Relaxed crystal structures

Li2Pd2Al (R-3m), relaxed in r2SCAN:
{"group": "R-3m", "cell": {"a": 4.153, "c": 13.916}, "sites": [["Li", "6c", 0, 0, 0.1991], ["Pd", "6c", 0, 0, 0.3956], ["Al", "3a", 0, 0, 0]]}

Li2Ga2Al (R-3m), relaxed in r2SCAN:
{"group": "R-3m", "cell": {"a": 4.401, "c": 14.272}, "sites": [["Li", "6c", 0, 0, 0.2053], ["Ga", "6c", 0, 0, 0.4064], ["Al", "3a", 0, 0, 0]]}

Li2Ag2Al (R-3m), relaxed in r2SCAN:
{"group": "R-3m", "cell": {"a": 4.411, "c": 13.963}, "sites": [["Li", "6c", 0, 0, 0.2025], ["Ag", "6c", 0, 0, 0.3968], ["Al", "3a", 0, 0, 0]]}

Mg2Ag2Al (I4mm), relaxed in r2SCAN:
{"group": "I4mm", "cell": {"a": 3.323, "c": 16.094}, "sites": [["Mg", "2a", 0, 0, 0.1905], ["Mg", "2a", 0, 0, 0.3877], ["Ag", "2a", 0, 0, 0.5829], ["Ag", "2a", 0, 0, 0.7916], ["Al", "2a", 0, 0, -0.0027]]}

Li2Cd2Al (R-3m), relaxed in r2SCAN:
{"group": "R-3m", "cell": {"a": 4.612, "c": 14.511}, "sites": [["Li", "6c", 0, 0, 0.2009], ["Cd", "6c", 0, 0, 0.4009], ["Al", "3a", 0, 0, 0]]}

Mg2Hg2Al (I4mm), relaxed in r2SCAN:
{"group": "I4mm", "cell": {"a": 3.542, "c": 16.048}, "sites": [["Mg", "2a", 0, 0, 0.1959], ["Mg", "2a", 0, 0, 0.3973], ["Hg", "2a", 0, 0, 0.5898], ["Hg", "2a", 0, 0, 0.8009], ["Al", "2a", 0, 0, 0.0015]]}

Mg2Hg2Al (P3), no spin, relaxed in r2SCAN:
{"group": "P3", "cell": {"a": 4.858, "c": 29.537}, "sites": [["Mg", "1a", 0, 0, 0.008], ["Hg", "1b", "1/3", "2/3", 0.0121], ["Mg", "1c", "2/3", "1/3", 0.0613], ["Hg", "1a", 0, 0, 0.1028], ["Mg", "1b", "1/3", "2/3", 0.1297], ["Hg", "1c", "2/3", "1/3", 0.165], ["Mg", "1a", 0, 0, 0.2019], ["Hg", "1b", "1/3", "2/3", 0.2338], ["Mg", "1c", "2/3", "1/3", 0.2675], ["Hg", "1a", 0, 0, 0.3022], ["Mg", "1b", "1/3", "2/3", 0.3357], ["Hg", "1c", "2/3", "1/3", 0.3692], ["Mg", "1a", 0, 0, 0.4032], ["Hg", "1b", "1/3", "2/3", 0.4371], ["Mg", "1c", "2/3", "1/3", 0.4708], ["Hg", "1a", 0, 0, 0.5046], ["Mg", "1b", "1/3", "2/3", 0.5386], ["Hg", "1c", "2/3", "1/3", 0.5723], ["Mg", "1a", 0, 0, 0.6072], ["Hg", "1b", "1/3", "2/3", 0.6413], ["Mg", "1c", "2/3", "1/3", 0.6727], ["Hg", "1a", 0, 0, 0.7117], ["Mg", "1b", "1/3", "2/3", 0.7477], ["Hg", "1c", "2/3", "1/3", 0.7689], ["Al", "3d", 0.3251, -0.0076, 0.8454], ["Al", "3d", 0.6638, 0.0042, 0.9249]]}

Mg2Hg2Al (P3), relaxed in r2SCAN:
{"group": "P3", "cell": {"a": 4.875, "c": 72.151}, "sites": [["Mg", "1a", 0, 0, 0.0033], ["Hg", "1b", "1/3", "2/3", 0.0052], ["Mg", "1c", "2/3", "1/3", 0.0248], ["Hg", "1a", 0, 0, 0.0418], ["Mg", "1b", "1/3", "2/3", 0.0522], ["Hg", "1c", "2/3", "1/3", 0.067], ["Mg", "1a", 0, 0, 0.082], ["Hg", "1b", "1/3", "2/3", 0.0946], ["Mg", "1c", "2/3", "1/3", 0.1087], ["Hg", "1a", 0, 0, 0.1229], ["Mg", "1b", "1/3", "2/3", 0.1365], ["Hg", "1c", "2/3", "1/3", 0.1502], ["Mg", "1a", 0, 0, 0.1641], ["Hg", "1b", "1/3", "2/3", 0.1781], ["Mg", "1c", "2/3", "1/3", 0.1917], ["Hg", "1a", 0, 0, 0.2054], ["Mg", "1b", "1/3", "2/3", 0.2194], ["Hg", "1c", "2/3", "1/3", 0.2331], ["Mg", "1a", 0, 0, 0.2469], ["Hg", "1b", "1/3", "2/3", 0.2608], ["Mg", "1c", "2/3", "1/3", 0.2746], ["Hg", "1a", 0, 0, 0.2882], ["Mg", "1b", "1/3", "2/3", 0.3021], ["Hg", "1c", "2/3", "1/3", 0.3159], ["Mg", "1a", 0, 0, 0.3297], ["Hg", "1b", "1/3", "2/3", 0.3435], ["Mg", "1c", "2/3", "1/3", 0.3573], ["Hg", "1a", 0, 0, 0.3711], ["Mg", "1b", "1/3", "2/3", 0.3849], ["Hg", "1c", "2/3", "1/3", 0.3987], ["Mg", "1a", 0, 0, 0.4125], ["Hg", "1b", "1/3", "2/3", 0.4262], ["Mg", "1c", "2/3", "1/3", 0.44], ["Hg", "1a", 0, 0, 0.4538], ["Mg", "1b", "1/3", "2/3", 0.4676], ["Hg", "1c", "2/3", "1/3", 0.4814], ["Mg", "1a", 0, 0, 0.4952], ["Hg", "1b", "1/3", "2/3", 0.509], ["Mg", "1c", "2/3", "1/3", 0.5228], ["Hg", "1a", 0, 0, 0.5365], ["Mg", "1b", "1/3", "2/3", 0.5503], ["Hg", "1c", "2/3", "1/3", 0.5643], ["Mg", "1a", 0, 0, 0.5779], ["Hg", "1b", "1/3", "2/3", 0.5917], ["Mg", "1c", "2/3", "1/3", 0.6056], ["Hg", "1a", 0, 0, 0.6192], ["Mg", "1b", "1/3", "2/3", 0.6331], ["Hg", "1c", "2/3", "1/3", 0.6471], ["Mg", "1a", 0, 0, 0.6607], ["Hg", "1b", "1/3", "2/3", 0.6745], ["Mg", "1c", "2/3", "1/3", 0.6883], ["Hg", "1a", 0, 0, 0.702], ["Mg", "1b", "1/3", "2/3", 0.716], ["Hg", "1c", "2/3", "1/3", 0.7297], ["Mg", "1a", 0, 0, 0.7437], ["Hg", "1b", "1/3", "2/3", 0.7578], ["Mg", "1c", "2/3", "1/3", 0.7705], ["Hg", "1a", 0, 0, 0.7861], ["Mg", "1b", "1/3", "2/3", 0.8009], ["Hg", "1c", "2/3", "1/3", 0.8097], ["Al", "3d", 0.3256, -0.0077, 0.8406], ["Al", "3d", 0.6667, 0.0007, 0.8729], ["Al", "1a", 0, 0, 0.9053], ["Al", "1b", "1/3", "2/3", 0.9052], ["Al", "1c", "2/3", "1/3", 0.9049], ["Al", "3d", 0.3328, -0.0011, 0.9374], ["Al", "3d", 0.6644, 0.0023, 0.9698]]}

Li2Hg2Al (I4mm), relaxed in PBEsol:
{"group": "I4mm", "cell": {"a": 3.415, "c": 14.77}, "sites": [["Li", "2a", 0, 0, 0.2022], ["Li", "2a", 0, 0, 0.3975], ["Hg", "2a", 0, 0, 0.5987], ["Hg", "2a", 0, 0, 0.8054], ["Al", "2a", 0, 0, -0.0027]]}

Li2Hg2Al (R-3m), relaxed in r2SCAN:
{"group": "R-3m", "cell": {"a": 4.564, "c": 14.963}, "sites": [["Li", "6c", 0, 0, 0.2062], ["Hg", "6c", 0, 0, 0.4023], ["Al", "3a", 0, 0, 0]]}

Mg2Au2Al (I4mm), relaxed in r2SCAN:
{"group": "I4mm", "cell": {"a": 3.415, "c": 14.951}, "sites": [["Mg", "2a", 0, 0, 0.19], ["Mg", "2a", 0, 0, 0.3851], ["Au", "2a", 0, 0, 0.5744], ["Au", "2a", 0, 0, 0.798], ["Al", "2a", 0, 0, -0.0039]]}

Mg2Hg2Al (P3), relaxed in PBEsol:
{"group": "P3", "cell": {"a": 4.854, "c": 29.323}, "sites": [["Mg", "1a", 0, 0, 0.008], ["Hg", "1b", "1/3", "2/3", 0.0134], ["Mg", "1c", "2/3", "1/3", 0.0601], ["Hg", "1a", 0, 0, 0.1029], ["Mg", "1b", "1/3", "2/3", 0.1286], ["Hg", "1c", "2/3", "1/3", 0.1644], ["Mg", "1a", 0, 0, 0.2017], ["Hg", "1b", "1/3", "2/3", 0.233], ["Mg", "1c", "2/3", "1/3", 0.267], ["Hg", "1a", 0, 0, 0.3019], ["Mg", "1b", "1/3", "2/3", 0.3352], ["Hg", "1c", "2/3", "1/3", 0.3688], ["Mg", "1a", 0, 0, 0.403], ["Hg", "1b", "1/3", "2/3", 0.4367], ["Mg", "1c", "2/3", "1/3", 0.4704], ["Hg", "1a", 0, 0, 0.5045], ["Mg", "1b", "1/3", "2/3", 0.5382], ["Hg", "1c", "2/3", "1/3", 0.5716], ["Mg", "1a", 0, 0, 0.6072], ["Hg", "1b", "1/3", "2/3", 0.6409], ["Mg", "1c", "2/3", "1/3", 0.6718], ["Hg", "1a", 0, 0, 0.7122], ["Mg", "1b", "1/3", "2/3", 0.7467], ["Hg", "1c", "2/3", "1/3", 0.7681], ["Al", "3d", 0.3241, -0.0084, 0.8445], ["Al", "3d", 0.6626, 0.004, 0.9254]]}
